Relaxed structures: Ia-3 La2O3(110) on I-42d CuGaS2(101)

1 cell of La2O3(110) on 3 of CuGaS2(101), with [1-11] along [1-3-1]; the film is strained by +3.5% and −0.7% in the plane and −1.4% along its normal. The learned potential PET-MAD placed the film on the substrate, for up to three pairs of terminations. DFT then relaxed up to 6 Å on each side of the interface, with the rest of the substrate held and the rest of the film rigid, and the same atoms of each slab alone.

The interface (30 Cu, 30 Ga, 40 La, 60 O and 60 S atoms), relaxed in r2SCAN+rVV10:
220
Lattice="7.9583 5.8653 0 -7.9583 5.8653 0 0 0 56" pbc="T T F"
S -1.647 1.563 6.939
S -4.299 7.428 6.939
S 1.006 7.428 6.939
Cu -0.073 0.267 7.493
Cu -2.726 6.132 7.493
Cu 2.58 6.132 7.493
Cu -0.305 2.854 8.145
Cu -2.958 8.719 8.145
Cu 2.348 8.719 8.145
S -6.537 4.95 8.445
S -1.231 4.95 8.445
S 4.074 4.95 8.445
Ga -5.22 6.821 8.896
Ga 0.085 6.821 8.896
Ga 5.391 6.821 8.896
S 1.361 2.685 9.602
S -1.292 8.55 9.602
S 4.013 8.55 9.602
Ga -2.66 4.486 10.191
Ga 2.645 4.486 10.191
Ga -0.008 10.351 10.191
S -3.987 6.245 10.776
S 1.318 6.245 10.776
S 6.624 6.245 10.776
Cu 0.001 2.138 11.353
Cu -2.652 8.004 11.353
Cu 2.654 8.004 11.353
S -1.324 3.899 11.952
S 3.982 3.899 11.952
S 1.329 9.764 11.952
Cu -5.306 5.665 12.544
Cu 0 5.665 12.544
Cu 5.306 5.665 12.544
S 1.326 1.565 13.133
S -1.326 7.43 13.133
S 3.979 7.43 13.133
Ga -2.653 3.332 13.727
Ga 2.653 3.332 13.727
Ga 0 9.197 13.727
S -3.982 5.098 14.318
S 1.324 5.098 14.318
S 6.629 5.098 14.318
Ga 0 0.999 14.91
Ga -2.653 6.865 14.91
Ga 2.653 6.865 14.91
S -1.326 2.767 15.503
S -3.979 8.632 15.503
S 1.326 8.632 15.503
Cu -5.306 4.532 16.093
Cu 0 4.532 16.093
Cu 5.306 4.532 16.093
S -6.629 6.298 16.684
S -1.324 6.298 16.684
S 3.982 6.298 16.684
Cu -2.653 2.199 17.276
Cu 2.653 2.199 17.276
Cu 0 8.065 17.276
S -3.979 3.964 17.865
S 1.326 3.964 17.865
S -1.326 9.83 17.865
Ga -2.653 5.732 18.459
Ga 2.653 5.732 18.459
Ga 0 11.597 18.459
S -1.329 1.633 19.05
S -3.982 7.498 19.05
S 1.324 7.498 19.05
Ga 0 3.399 19.642
Ga -2.653 9.264 19.642
Ga 2.653 9.264 19.642
S -6.632 5.166 20.235
S -1.326 5.166 20.235
S 3.979 5.166 20.235
Cu -5.306 6.931 20.825
Cu 0 6.932 20.825
Cu 5.306 6.931 20.825
S 1.329 2.832 21.416
S -1.324 8.698 21.416
S 3.982 8.698 21.416
Cu -2.653 4.599 22.008
Cu 2.653 4.599 22.008
Cu 0 10.464 22.008
S -3.979 6.364 22.597
S 1.326 6.364 22.597
S 6.632 6.364 22.597
Ga 0 2.266 23.191
Ga -2.653 8.131 23.191
Ga 2.653 8.131 23.191
S -1.329 4.032 23.782
S 3.977 4.032 23.782
S 1.324 9.898 23.782
Ga -5.292 5.791 24.374
Ga -0.011 5.811 24.359
Ga 5.301 5.799 24.364
S 1.343 1.698 24.954
S -1.369 7.546 24.994
S 3.986 7.563 24.971
Cu -0.039 9.312 25.506
Cu -2.625 3.437 25.561
Cu 2.663 3.465 25.59
S -3.918 5.229 26.128
S 6.62 5.201 26.124
S 1.326 5.263 26.117
Cu -0.004 1.096 26.684
Cu -2.673 7.021 26.83
Cu 2.698 6.974 26.775
S 1.325 8.745 27.227
S -1.234 2.924 27.307
S -4.077 8.715 27.442
Ga -5.243 4.566 27.84
Ga 5.3 4.6 27.89
Ga -0.074 4.828 27.861
S -6.62 6.346 28.433
S 4.081 6.408 28.509
S -1.315 6.568 28.652
Ga -2.466 2.299 29.097
Ga 2.321 2.451 29.126
Ga 0.22 8.36 29.156
S -4.095 3.774 29.604
S 1.313 4.385 29.574
S -1.427 9.872 29.697
O -1.731 1.811 30.721
O 1.132 7.963 30.67
O 2.406 2.032 30.93
La -3.95 6.194 31.165
La 0.235 0.356 31.284
La 4.543 6.039 31.541
La -0.035 6.125 31.49
O -2.068 5.189 31.937
O -5.795 5.134 32.046
O 6.454 5.233 32.372
La -1.682 3.223 33.015
O -3.746 7.467 33.146
O 4.179 7.727 33.133
La 2.014 8.887 33.073
La 2.158 2.925 33.234
O -0.126 7.785 33.192
O 0.106 1.672 33.298
O 0.474 4.689 33.261
O 3.783 4.67 33.29
La -2.071 9.135 33.565
O -5.871 4.58 34.924
O -2.098 4.45 35.006
La -0.138 6.173 35.059
La -3.911 6.105 35.164
La 4.027 6.181 35.224
O 6.162 4.979 35.267
O 1.943 7.385 35.273
La 0.3 0.28 35.4
O 2.252 1.854 35.432
O -1.994 7.639 35.554
O 3.818 4.535 37.023
O 0.149 4.913 37.039
La 2.275 9.085 36.971
O 4.349 7.656 37.134
La -1.927 3.549 37.198
La -1.925 9.416 37.193
O -0.245 1.788 37.261
La 1.83 3.211 37.417
O -4.01 4.92 37.353
O 0.284 10.398 37.365
La 3.816 6.144 38.945
O -1.859 7.654 38.865
O 1.878 7.749 38.949
O -5.755 7.369 39.079
La 0.062 0.278 39.172
La 0.062 6.146 39.17
O 5.872 4.926 39.266
O -1.755 4.544 39.389
La -3.692 6.153 39.399
O 1.976 4.641 39.475
La -1.708 9.08 40.922
O -0.162 1.893 40.973
O 4.128 7.38 40.99
La 2.042 2.88 41.146
La 2.047 8.744 41.145
O 0.368 10.5 41.083
O -4.23 4.641 41.211
O -0.025 7.374 41.304
O -3.699 7.765 41.316
La -2.152 3.213 41.37
O 2.122 4.64 42.816
La -0.162 0.276 42.896
O 5.859 4.543 42.903
O -1.775 4.929 43.029
La 4.041 6.147 43.12
La -3.917 6.154 43.123
O 1.893 1.503 43.217
La 0.287 6.151 43.35
O 2.227 7.747 43.34
O -1.999 1.788 43.424
La 2.275 3.246 44.86
O -4.146 4.513 44.901
O 0.175 10.746 44.919
O -3.592 7.659 44.995
La -1.908 3.549 45.067
O -0.241 7.666 45.129
La -1.934 9.402 45.069
O 0.278 4.559 45.251
O 3.953 4.952 45.265
La 1.816 9.055 45.263
O -1.799 1.779 46.766
O 1.906 1.837 46.761
La -4.105 6.117 46.817
O 2.166 7.399 47.026
La 0.084 0.252 47.078
O -2.098 4.866 47.138
La -0.01 6.138 47.16
O -1.756 10.388 47.28
O -5.945 4.591 47.449
La 4.24 6.141 47.379
O 0.425 4.424 48.609
La -1.609 3.081 48.711
O -3.692 7.491 48.664
La 2.051 2.861 48.85
O -0.139 7.977 48.838
O 3.808 4.507 48.932
La 2.069 8.72 48.919
O 0.069 1.495 49.068
O 4.201 8.024 49.061
La -2.208 9.067 49.109

The strained slab of Ia-3 La2O3(110) alone (40 La and 60 O atoms), relaxed in r2SCAN+rVV10:
100
Lattice="7.9583 5.8653 0 -7.9583 5.8653 0 0 0 32" pbc="T T F"
O -1.812 1.683 6.974
O 1.963 1.834 7.04
La -4.224 6.187 7.074
O 2.172 6.983 7.207
La 0.058 0.364 7.3
O -2.102 5.178 7.323
La 0.074 6.133 7.274
La 4.367 6.17 7.442
O 6.287 4.668 7.571
O -5.832 4.779 7.631
La -1.744 3.26 8.742
O -0.17 7.697 8.882
O 0.355 4.662 8.973
O -3.841 7.364 8.982
La 2.061 8.7 9.01
La 2.069 2.892 9.124
O 3.768 4.623 9.227
O 4.271 7.728 9.234
O -0.021 1.555 9.3
La -2.141 9.109 9.336
O -5.833 4.59 10.794
O -2.093 4.513 10.861
La -0.182 6.128 10.894
O 6.196 4.918 11.027
La -3.919 6.096 11.099
La 4.047 6.14 11.107
O 1.89 7.349 11.155
La 0.309 0.255 11.323
O 2.24 1.848 11.326
O -1.966 7.618 11.407
La 2.276 9.058 12.842
O 3.82 4.508 12.894
O 0.15 4.886 12.91
O 4.351 7.629 13.005
O -0.244 1.761 13.132
La -1.925 3.522 13.069
La -1.923 9.39 13.064
O -4.008 4.894 13.225
O 0.286 10.371 13.236
La 1.832 3.184 13.289
O -1.857 7.627 14.736
La 3.818 6.117 14.816
O 1.879 7.723 14.821
La 0.064 0.252 15.043
La 0.063 6.119 15.041
O -5.753 7.342 14.95
O 5.874 4.899 15.137
O -1.754 4.518 15.26
O 1.978 4.614 15.347
La -3.69 6.127 15.271
O -0.161 1.867 16.844
La -1.706 9.054 16.793
O 4.13 7.353 16.861
La 2.044 2.853 17.017
La 2.049 8.717 17.016
O 0.37 10.473 16.954
O -4.228 4.615 17.082
La -2.15 3.187 17.241
O -0.023 7.347 17.176
O -3.697 7.739 17.187
O 2.123 4.614 18.687
La -0.16 0.249 18.767
O 5.86 4.516 18.775
O -1.773 4.903 18.9
La -3.915 6.127 18.994
La 4.043 6.12 18.991
O 1.894 1.476 19.088
La 0.288 6.124 19.221
O 2.228 7.72 19.211
O -1.997 1.761 19.295
La 2.276 3.22 20.732
O -4.144 4.487 20.772
O 0.177 10.72 20.791
La -1.906 3.522 20.938
O -3.59 7.632 20.866
La -1.932 9.375 20.94
O -0.239 7.639 21
O 0.28 4.532 21.122
O 3.954 4.926 21.137
La 1.818 9.028 21.134
O -1.797 1.752 22.637
O 1.908 1.811 22.632
La -4.103 6.09 22.688
La 0.085 0.225 22.949
O 2.168 7.372 22.898
O -2.096 4.839 23.009
La -0.008 6.111 23.031
La 4.242 6.114 23.25
O -1.754 10.361 23.152
O -5.943 4.564 23.32
O 0.427 4.397 24.48
O -3.69 7.464 24.535
La -1.607 3.055 24.582
La 2.052 2.834 24.721
O -0.137 7.951 24.709
O 3.81 4.481 24.803
La 2.071 8.694 24.791
O 0.071 1.469 24.939
O 4.203 7.997 24.932
La -2.207 9.04 24.98

The interface (30 Cu, 30 Ga, 40 La, 60 O and 60 S atoms), relaxed in r2SCAN+rVV10:
220
Lattice="7.9583 5.8653 0 -7.9583 5.8653 0 0 0 56" pbc="T T F"
S -1.647 1.563 6.912
S -4.299 7.428 6.912
S 1.006 7.428 6.912
Cu -0.073 0.267 7.466
Cu -2.726 6.132 7.466
Cu 2.58 6.132 7.466
Cu -0.305 2.854 8.118
Cu -2.958 8.719 8.118
Cu 2.348 8.719 8.118
S -6.537 4.95 8.418
S -1.231 4.95 8.418
S 4.074 4.95 8.418
Ga -5.22 6.821 8.869
Ga 0.085 6.821 8.869
Ga 5.391 6.821 8.869
S 1.361 2.685 9.574
S -1.292 8.55 9.574
S 4.013 8.55 9.574
Ga -2.66 4.486 10.164
Ga 2.645 4.486 10.164
Ga -0.008 10.351 10.164
S -3.987 6.245 10.748
S 1.318 6.245 10.748
S 6.624 6.245 10.748
Cu 0.001 2.138 11.325
Cu -2.652 8.004 11.325
Cu 2.654 8.004 11.325
S -1.324 3.899 11.925
S 3.982 3.899 11.925
S 1.329 9.764 11.925
Cu -5.306 5.665 12.516
Cu 0 5.665 12.516
Cu 5.306 5.665 12.516
S 1.326 1.565 13.106
S -1.326 7.43 13.106
S 3.979 7.43 13.106
Ga -2.653 3.332 13.699
Ga 2.653 3.332 13.699
Ga 0 9.197 13.699
S -3.982 5.098 14.291
S 1.324 5.098 14.291
S 6.629 5.098 14.291
Ga 0 0.999 14.882
Ga -2.653 6.865 14.882
Ga 2.653 6.865 14.882
S -1.326 2.767 15.476
S -3.979 8.632 15.476
S 1.326 8.632 15.476
Cu -5.306 4.532 16.065
Cu 0 4.532 16.065
Cu 5.306 4.532 16.065
S -6.629 6.298 16.657
S -1.324 6.298 16.657
S 3.982 6.298 16.657
Cu -2.653 2.199 17.248
Cu 2.653 2.199 17.248
Cu 0 8.065 17.248
S -3.979 3.964 17.837
S 1.326 3.964 17.837
S -1.326 9.83 17.837
Ga -2.653 5.732 18.431
Ga 2.653 5.732 18.431
Ga 0 11.597 18.431
S -1.329 1.633 19.023
S -3.982 7.498 19.023
S 1.324 7.498 19.023
Ga 0 3.399 19.614
Ga -2.653 9.264 19.614
Ga 2.653 9.264 19.614
S -6.632 5.166 20.208
S -1.326 5.166 20.208
S 3.979 5.166 20.208
Cu -5.306 6.931 20.797
Cu 0 6.932 20.797
Cu 5.306 6.931 20.797
S 1.329 2.832 21.389
S -1.324 8.698 21.389
S 3.982 8.698 21.389
Cu -2.653 4.599 21.98
Cu 2.653 4.599 21.98
Cu 0 10.464 21.98
S -3.979 6.364 22.569
S 1.326 6.364 22.569
S 6.632 6.364 22.569
Ga 0 2.266 23.163
Ga -2.653 8.131 23.163
Ga 2.653 8.131 23.163
S -1.329 4.032 23.755
S 3.977 4.032 23.755
S 1.324 9.898 23.755
Ga -5.295 5.788 24.341
Ga 5.32 5.789 24.337
Ga 0.003 5.805 24.355
S 1.34 1.693 24.915
S -1.325 7.565 24.936
S 3.987 7.562 24.944
Cu 2.576 3.509 25.476
Cu -2.638 3.454 25.634
Cu 0.046 9.283 25.565
S -4.037 5.205 26.148
S 6.71 5.248 26.07
S 1.361 5.299 26.117
Cu -2.665 6.946 26.68
Cu 0.141 1.062 26.751
Cu 2.666 7.103 26.791
S -3.991 8.746 27.142
S -1.117 2.889 27.24
S 1.277 8.804 27.437
Ga 5.325 4.588 27.724
Ga 0.115 4.735 27.967
Ga -5.402 4.792 27.997
Ga -3.089 2.574 28.199
S -1.348 6.38 28.434
S 4.06 6.377 28.493
S -6.542 6.632 28.611
Ga 2.947 2.565 29.14
Ga -0.111 8.185 29.198
S -4.005 3.991 29.593
S -1.642 9.775 29.578
S 1.424 4.205 29.712
O -4.117 7.967 30.649
O 0.315 7.632 30.879
La 6.546 6.356 31.182
La 2.499 6.766 31.326
La -2.139 6.378 31.474
O 0.579 10.835 31.535
La -5.871 6.627 31.665
O 4.609 7.47 31.761
O 0 1.922 32.024
O -4.041 5.411 32.168
O 2.431 5.095 32.888
La 0.103 9.29 33.006
O -1.463 4.794 33.078
O 6.126 5.033 33.055
La 4.268 3.59 33.213
La -3.55 3.447 33.255
O -1.871 7.803 33.291
O 2.192 8.085 33.283
La 0.548 3.581 33.496
O 2.531 2.071 33.636
La 2.582 6.473 35.031
O 0.454 10.588 35.041
O -3.806 5.121 35.147
La -1.684 6.133 35.212
La 6.356 6.132 35.197
O 4.636 7.857 35.212
O 4.231 4.725 35.33
O 0.026 2.033 35.36
O 0.54 5.201 35.396
La -5.832 6.457 35.479
O -1.567 7.899 36.897
La -3.85 3.544 36.977
O 2.169 7.804 36.982
O 2.495 2.319 37.111
La 0.354 3.544 37.204
La 0.353 9.408 37.202
O -1.795 4.762 37.298
La 4.559 3.535 37.431
O 6.495 5.143 37.421
O -5.69 5.047 37.508
O 0.13 1.929 39.005
La -1.416 6.473 38.954
O 4.42 8.173 39.022
O 0.66 5.053 39.115
O 4.02 5.047 39.243
La -5.625 6.808 39.178
La 2.339 6.81 39.177
O -3.407 7.788 39.348
O 0.267 8.18 39.337
La 6.098 6.474 39.402
O -5.545 5.048 40.848
La 0.13 3.547 40.928
O -1.808 5.145 40.936
O -1.483 10.624 41.061
O 2.184 2.32 41.249
La -3.625 3.541 41.152
La 4.333 3.534 41.155
O 2.519 7.806 41.372
La 0.578 9.403 41.382
O -1.707 2.035 41.456
La -5.392 6.469 42.905
O 0.441 4.775 42.973
O 4.11 5.153 42.957
La -1.635 6.139 43.132
La 6.325 6.137 43.127
O -3.318 7.898 43.068
O 0.047 7.9 43.195
O -3.718 4.767 43.288
O 0.576 11.021 43.299
La 2.122 6.477 43.352
O -1.592 2.037 44.776
O 2.159 1.951 44.848
La 4.095 3.542 44.862
O 2.509 8.171 45.033
La 0.359 3.551 45.076
La 0.352 9.388 45.078
O 6.166 4.735 45.154
La -3.386 3.518 45.279
O -1.473 5.13 45.321
O 2.269 5.074 45.384
La 6.534 6.413 46.847
O 0.132 7.795 46.932
O -3.525 8.084 46.859
La -5.625 6.753 47.039
O 0.636 10.9 46.952
O 0.283 2.3 47.187
O -3.919 4.978 47.221
La 2.333 6.8 47.167
O 4.572 7.837 47.301
La -1.795 6.378 47.437
O 2.278 4.883 48.543
O 6.07 4.995 48.595
La 0.037 9.348 48.727
La 4.347 3.418 48.855
La -3.645 3.518 48.922
O -1.468 4.469 48.904
O 2.23 8.529 48.99
O 2.442 1.962 49.1
La 0.661 3.456 49.117
O -1.734 7.953 49.176

The strained slab of Ia-3 La2O3(110) alone (40 La and 60 O atoms), relaxed in r2SCAN+rVV10:
100
Lattice="7.9583 5.8653 0 -7.9583 5.8653 0 0 0 32" pbc="T T F"
La 6.602 6.522 7.016
O -3.637 8.207 7.031
O 0.191 7.562 7.059
La -5.624 6.87 7.233
La 2.333 6.875 7.218
O 0.587 11.096 7.177
O 4.535 7.622 7.291
O 0.125 2.223 7.426
La -1.961 6.625 7.399
O -3.999 5.318 7.51
O 2.385 5.114 8.673
La 0.14 9.434 8.721
O 6.142 5.188 8.821
La -3.56 3.579 8.957
La 4.304 3.59 9.032
O -1.473 4.834 8.972
O 2.223 8.194 9.086
O 2.488 2.009 9.338
La 0.545 3.6 9.3
O -1.77 7.931 9.335
La 2.589 6.522 10.844
O 0.442 10.622 10.847
O -3.843 5.16 10.877
La -1.657 6.156 11.046
La 6.326 6.164 11.046
O 4.639 7.909 10.982
O 0.019 2.06 11.113
O 4.213 4.821 11.2
O 0.58 5.199 11.219
La -5.85 6.47 11.257
O -1.569 7.922 12.7
La -3.852 3.567 12.78
O 2.168 7.827 12.784
O 2.493 2.342 12.914
La 0.352 3.567 13.006
La 0.352 9.43 13.005
O -1.796 4.785 13.101
La 4.557 3.558 13.234
O 6.493 5.166 13.223
O -5.692 5.07 13.31
O 0.128 1.952 14.808
La -1.418 6.496 14.757
O 4.418 8.196 14.824
O 0.658 5.076 14.918
O 4.018 5.07 15.046
La -5.627 6.831 14.98
La 2.337 6.832 14.979
O 0.265 8.202 15.139
La 6.096 6.497 15.205
O -3.409 7.811 15.151
La 0.128 3.57 16.73
O -5.547 5.071 16.651
O -1.81 5.168 16.738
O 6.473 4.781 16.864
La -3.627 3.564 16.954
La 4.331 3.557 16.957
O 2.183 2.342 17.051
O 2.517 7.829 17.174
La 0.577 9.425 17.184
O -1.709 2.058 17.259
La -5.394 6.491 18.708
O 0.439 4.798 18.775
O 4.108 5.176 18.759
La -1.637 6.162 18.934
La 6.324 6.16 18.93
O -3.32 7.92 18.87
O 0.045 7.923 18.998
O -3.72 4.79 19.09
O 0.574 11.044 19.102
La 2.12 6.5 19.154
O -1.594 2.06 20.578
O 2.157 1.974 20.651
La 4.093 3.565 20.665
O 2.507 8.194 20.835
La 0.357 3.574 20.878
La 0.35 9.411 20.881
O 6.164 4.758 20.956
La -3.388 3.54 21.081
O -1.475 5.153 21.123
O 2.268 5.096 21.186
La 6.532 6.436 22.65
O 0.13 7.818 22.734
O -3.527 8.107 22.662
La -5.627 6.775 22.842
O 0.634 10.923 22.755
O 0.281 2.323 22.99
O -3.921 5 23.024
La 2.331 6.823 22.969
O 4.57 7.86 23.103
La -1.796 6.401 23.24
O 2.276 4.906 24.345
O 6.068 5.018 24.397
La 0.035 9.37 24.53
La 4.345 3.441 24.657
La -3.647 3.541 24.724
O -1.47 4.492 24.706
O 2.228 8.552 24.792
O 2.44 1.985 24.903
La 0.659 3.479 24.92
O -1.736 7.976 24.978

The interface (30 Cu, 30 Ga, 40 La, 60 O and 60 S atoms), relaxed in r2SCAN+rVV10:
220
Lattice="7.9583 5.8653 0 -7.9583 5.8653 0 0 0 56" pbc="T T F"
S -6.631 5.031 6.868
S -1.326 5.031 6.868
S 3.98 5.031 6.868
S 1.266 2.735 7.855
S -1.387 8.601 7.855
S 3.919 8.601 7.855
Ga -5.686 6.636 7.993
Ga -0.381 6.636 7.993
Ga 4.925 6.636 7.993
Ga -2.661 4.394 8.547
Ga 2.645 4.394 8.547
Ga -0.008 10.259 8.547
S -3.904 6.236 9.276
S 1.401 6.236 9.276
S 6.707 6.236 9.276
Cu 0.099 2.175 9.736
Cu -2.554 8.04 9.736
Cu 2.752 8.04 9.736
S -1.339 3.873 10.377
S 3.967 3.873 10.377
S 1.314 9.738 10.377
Cu -5.339 5.646 10.958
Cu -0.033 5.646 10.958
Cu 5.272 5.646 10.958
S 1.327 1.569 11.57
S -1.326 7.435 11.57
S 3.98 7.435 11.57
Ga -2.653 3.332 12.159
Ga 2.653 3.332 12.159
Ga 0 9.197 12.159
S -3.982 5.098 12.751
S 1.324 5.098 12.751
S 6.629 5.098 12.751
Ga 0 0.999 13.342
Ga -2.653 6.865 13.342
Ga 2.653 6.865 13.342
S -1.326 2.767 13.936
S -3.979 8.632 13.936
S 1.326 8.632 13.936
Cu -5.306 4.532 14.525
Cu 0 4.532 14.525
Cu 5.306 4.532 14.525
S -6.629 6.298 15.117
S -1.324 6.298 15.117
S 3.982 6.298 15.117
Cu -2.653 2.199 15.708
Cu 2.653 2.199 15.708
Cu 0 8.065 15.708
S -3.979 3.964 16.298
S 1.326 3.964 16.298
S -1.326 9.83 16.298
Ga -2.653 5.732 16.891
Ga 2.653 5.732 16.891
Ga 0 11.597 16.891
S -1.329 1.633 17.483
S -3.982 7.498 17.483
S 1.324 7.498 17.483
Ga 0 3.399 18.074
Ga -2.653 9.264 18.074
Ga 2.653 9.264 18.074
S -6.632 5.166 18.668
S -1.326 5.166 18.668
S 3.979 5.166 18.668
Cu -5.306 6.931 19.257
Cu 0 6.932 19.257
Cu 5.306 6.931 19.257
S 1.329 2.832 19.849
S -1.324 8.698 19.849
S 3.982 8.698 19.849
Cu -2.653 4.599 20.44
Cu 2.653 4.599 20.44
Cu 0 10.464 20.44
S -3.979 6.364 21.03
S 1.326 6.364 21.03
S 6.632 6.364 21.03
Ga 0 2.266 21.623
Ga -2.653 8.131 21.623
Ga 2.653 8.131 21.623
S -1.329 4.032 22.215
S 3.977 4.032 22.215
S 1.324 9.898 22.215
Ga -5.306 5.798 22.806
Ga 0 5.798 22.806
Ga 5.306 5.799 22.806
S 1.326 1.701 23.4
S -1.326 7.566 23.4
S 3.979 7.566 23.4
Cu -2.653 3.466 23.989
Cu 2.653 3.466 23.989
Cu 0 9.331 23.989
S -3.958 5.238 24.575
S 1.313 5.202 24.6
S 6.664 5.249 24.568
Cu 0.003 1.153 25.204
Cu -2.597 6.973 25.219
Cu 2.648 6.962 25.17
S -1.359 2.908 25.736
S 1.331 8.745 25.732
S -3.924 8.777 25.702
Ga -5.306 4.639 26.322
Ga 5.362 4.637 26.344
Ga 0.01 4.602 26.404
S 4 6.392 26.914
S -6.511 6.487 26.885
S -1.268 6.405 26.995
Ga -2.687 2.361 27.516
Ga 2.812 2.356 27.543
Ga 0.104 8.179 27.586
S -1.208 10.015 28.12
Cu -0.308 0.372 28.154
S 1.294 3.955 28.231
S -4.08 4.087 28.17
Cu 2.309 5.945 28.242
Cu -2.879 5.938 28.452
S -1.567 1.799 29.321
S -3.85 7.757 29.269
S 1.281 7.545 29.396
Cu 2.328 9.551 29.688
Cu 0.555 2.548 29.846
Cu -2.562 9.451 29.811
O 1.599 10.385 31.198
O -2.575 5.133 31.291
La 3.817 6.265 31.287
O 1.15 1.696 31.435
La -0.403 5.828 31.385
O 5.339 4.485 31.456
La 7.468 5.793 31.463
La -4.67 6.152 31.602
O 1.893 5.138 31.768
O 5.863 7.149 32.268
O -0.463 7.559 32.896
O 3.269 7.603 33.044
La -2.663 3.319 33.087
La 1.561 3.291 33.223
O -4.326 7.885 33.217
O -0.574 4.502 33.34
La 1.482 9.093 33.284
La -2.283 9.066 33.524
O -4.607 4.795 33.601
O -0.326 10.628 33.568
O 1.216 1.667 35.069
La -0.282 6.179 35.062
O -2.486 2.13 35.175
O 1.775 4.793 35.244
O 5.104 4.779 35.292
La -4.548 6.543 35.286
La 3.448 6.553 35.273
La 7.15 6.252 35.434
O -2.29 7.521 35.434
O 1.35 7.888 35.41
O -4.473 4.794 36.931
La 1.203 3.283 37.011
O -0.736 4.889 37.015
O -0.41 10.373 37.145
La -2.552 3.285 37.236
La -2.552 9.149 37.238
O -4.7 7.931 37.332
O -0.637 1.78 37.541
O 3.59 7.549 37.455
La 1.653 9.158 37.465
O 5.183 4.898 39.039
La -4.321 6.22 38.988
O 1.514 4.519 39.056
O -2.245 7.64 39.149
La -0.566 5.883 39.21
La 7.387 5.885 39.212
O 1.115 7.646 39.277
O -2.639 4.513 39.37
O -6.312 4.905 39.382
La 3.193 6.218 39.436
O -0.492 1.78 40.882
O -4.713 7.548 40.969
La -2.775 9.146 40.962
O 3.57 7.934 41.095
La 1.428 3.286 41.186
La 1.428 9.159 41.189
O -0.721 10.373 41.282
La -2.327 3.29 41.416
O -0.387 4.887 41.405
O 3.346 4.793 41.49
La -0.339 0.359 42.939
O 1.204 7.54 42.991
O -2.465 7.918 43.007
O -6.223 4.795 43.102
O -2.859 4.793 43.229
La -4.541 6.554 43.166
La 3.42 6.556 43.161
O 1.335 2.06 43.321
O 5.629 7.537 43.333
La -0.783 6.216 43.385
O 3.461 4.79 44.81
La 1.19 9.151 44.896
O -0.746 10.742 44.882
La -2.554 3.305 45.112
O -0.397 4.522 45.066
La -2.547 9.142 45.11
O 3.26 7.958 45.188
La 1.666 3.31 45.312
O -4.378 7.562 45.355
O -0.636 7.619 45.418
La 3.629 6.28 46.881
O 1.528 10.474 46.893
O -2.27 1.793 46.986
O -2.774 4.898 46.965
La 7.386 5.94 47.073
O 5.336 4.527 47.221
La -0.572 5.893 47.2
O 1.134 1.85 47.255
O 1.667 4.856 47.334
La -4.7 6.315 47.471
O 3.164 7.698 48.628
O -0.627 7.81 48.577
La -2.869 3.345 48.761
O -4.373 8.224 48.937
La 1.441 9.275 48.889
La 1.408 3.31 48.956
O -0.675 4.163 49.023
O -0.463 10.731 49.134
O -4.64 4.74 49.21
La -2.244 9.236 49.151
